Relaxed surfaces of AlNi3Ga3 (R3m)

Miller indices refer to the conventional cell with roughly a = 4.0 Å, c = 19.6 Å. A slab's termination, or an adsorbate's site, needn't be the most stable one. Unless it was free, the lattice is the bulk crystal's, which may come from another functional.

A (01-15) slab (3 Al, 9 Ga and 9 Ni atoms), relaxed in RPBE with the first 11 atoms held:
21
Lattice="4.124 0 0 2.062 8.8952 0 0 0 21.1633" pbc="T T F"
Ga 2.061 0.072 6.011
Ga 4.123 6.193 6.066
Ni 2.061 7.587 6.091
Al 4.123 3.53 6.829
Ni 2.062 4.986 6.802
Ni 2.061 2.233 7.35
Ga 4.124 0.734 7.584
Ga 2.062 6.894 8.394
Ni 4.124 5.362 8.616
Ga 2.062 4.064 9.05
Ni 4.124 2.578 9.314
Al 2.062 1.144 9.53
Ni 2.062 8.786 9.995
Ga 4.125 7.255 10.192
Ga 4.124 4.463 11.064
Ni 2.063 2.935 11.28
Ni 2.063 0.233 11.8
Ga 4.126 1.678 11.891
Al 2.064 7.866 12.402
Ni 4.126 6.513 12.496
Ga 2.064 5.138 12.615

A (01-15) slab with H added as an adsorbate (6 Al, 18 Ga, 1 H and 18 Ni atoms), relaxed in RPBE with the first 22 atoms held:
43
Lattice="8.2479 0 0 2.062 8.8952 0 0 0 21.1633" pbc="T T F"
Ga 2.061 0.072 6.011
Ga 6.185 0.072 6.011
Ga 4.123 6.193 6.066
Ga 8.247 6.193 6.066
Ni 2.061 7.587 6.091
Ni 6.185 7.587 6.091
Al 4.123 3.53 6.829
Al 8.247 3.53 6.829
Ni 2.062 4.986 6.802
Ni 6.186 4.986 6.802
Ni 2.061 2.233 7.35
Ni 6.185 2.233 7.35
Ga 4.124 0.734 7.584
Ga 8.248 0.734 7.584
Ga 2.062 6.894 8.394
Ga 6.186 6.894 8.394
Ni 4.124 5.362 8.616
Ni 8.248 5.362 8.616
Ga 2.062 4.064 9.05
Ga 6.186 4.064 9.05
Ni 4.124 2.578 9.314
Ni 8.248 2.578 9.314
Al 2.063 1.155 9.536
Al 6.187 1.161 9.556
Ni 2.056 8.794 10.014
Ni 6.193 8.792 10.016
Ga 4.123 7.257 10.183
Ga 8.249 7.261 10.169
Ga 4.129 4.463 11.06
Ga 8.244 4.492 11.066
Ni 2.057 2.96 11.287
Ni 6.191 2.96 11.3
Ni 2.054 0.248 11.798
Ni 6.174 0.209 11.846
Ga 4.116 1.694 11.89
Ga 8.247 1.699 11.89
Al 6.134 7.847 12.36
Al 2.103 7.851 12.364
Ni 4.117 6.495 12.499
Ni 8.246 6.579 12.535
Ga 2.053 5.135 12.616
Ga 6.192 5.14 12.632
H 8.451 8.11 13.211

A (01-15) slab with H added as an adsorbate (6 Al, 18 Ga, 1 H and 18 Ni atoms), relaxed in RPBE with the first 22 atoms held:
43
Lattice="8.2479 0 0 2.062 8.8952 0 0 0 21.1633" pbc="T T F"
Ga 2.064 5.101 6.006
Ga 6.188 5.101 6.006
Ni 4.126 6.475 6.104
Ni 8.25 6.475 6.104
Al 2.063 7.838 6.205
Al 6.187 7.838 6.205
Ni 2.062 0.203 6.818
Ni 6.186 0.203 6.818
Ga 4.125 1.651 6.767
Ga 8.249 1.651 6.767
Ni 2.063 2.927 7.376
Ni 6.187 2.927 7.376
Ga 4.124 4.441 7.581
Ga 8.248 4.441 7.581
Ga 4.124 7.198 8.394
Ga 8.248 7.198 8.394
Ni 2.062 8.716 8.629
Ni 6.186 8.716 8.629
Al 2.062 1.109 9.071
Al 6.186 1.109 9.071
Ni 4.124 2.578 9.35
Ni 8.248 2.578 9.35
Ga 2.059 4.019 9.549
Ga 6.188 4.017 9.561
Ni 4.117 5.287 10.002
Ni 8.254 5.295 10.015
Ga 2.065 6.814 10.191
Ga 6.183 6.833 10.191
Ga 4.117 0.707 11.059
Ga 8.25 0.701 11.063
Ni 6.181 2.18 11.312
Ni 2.052 2.243 11.366
Al 4.187 3.507 11.767
Al 8.182 3.503 11.775
Ni 6.182 4.973 11.823
Ni 2.056 4.903 11.861
Ni 2.063 7.511 12.504
Ni 6.186 7.548 12.511
Ga 2.057 0.003 12.604
Ga 6.189 0.012 12.607
H 2.294 3.406 12.581
Ga 4.131 6.158 12.563
Ga 8.24 6.155 12.57

A (01-15) slab with H added as an adsorbate (6 Al, 18 Ga, 1 H and 18 Ni atoms), relaxed in RPBE with the first 22 atoms held:
43
Lattice="8.2479 0 0 2.062 8.8952 0 0 0 21.1633" pbc="T T F"
Ga 2.064 5.101 6.006
Ga 6.188 5.101 6.006
Ni 4.126 6.475 6.104
Ni 8.25 6.475 6.104
Al 2.063 7.838 6.205
Al 6.187 7.838 6.205
Ni 2.062 0.203 6.818
Ni 6.186 0.203 6.818
Ga 4.125 1.651 6.767
Ga 8.249 1.651 6.767
Ni 2.063 2.927 7.376
Ni 6.187 2.927 7.376
Ga 4.124 4.441 7.581
Ga 8.248 4.441 7.581
Ga 4.124 7.198 8.394
Ga 8.248 7.198 8.394
Ni 2.062 8.716 8.629
Ni 6.186 8.716 8.629
Al 2.062 1.109 9.071
Al 6.186 1.109 9.071
Ni 4.124 2.578 9.35
Ni 8.248 2.578 9.35
Ga 2.061 3.993 9.587
Ga 6.184 4.018 9.569
Ni 4.123 5.3 9.991
Ni 8.247 5.294 9.984
Ga 2.059 6.832 10.18
Ga 6.188 6.823 10.191
Ga 4.142 0.679 11.025
Ga 8.233 0.682 11.027
Ni 6.189 2.204 11.315
Ni 2.065 2.236 11.423
Al 4.147 3.521 11.789
Al 8.233 3.529 11.79
Ni 2.063 5 11.805
Ni 6.19 4.968 11.831
Ni 2.072 7.557 12.501
Ni 6.18 7.555 12.503
Ga 2.065 0.022 12.641
Ga 6.187 0.038 12.638
Ga 4.126 6.157 12.566
Ga 8.25 6.181 12.552
H 2.069 1.959 12.953
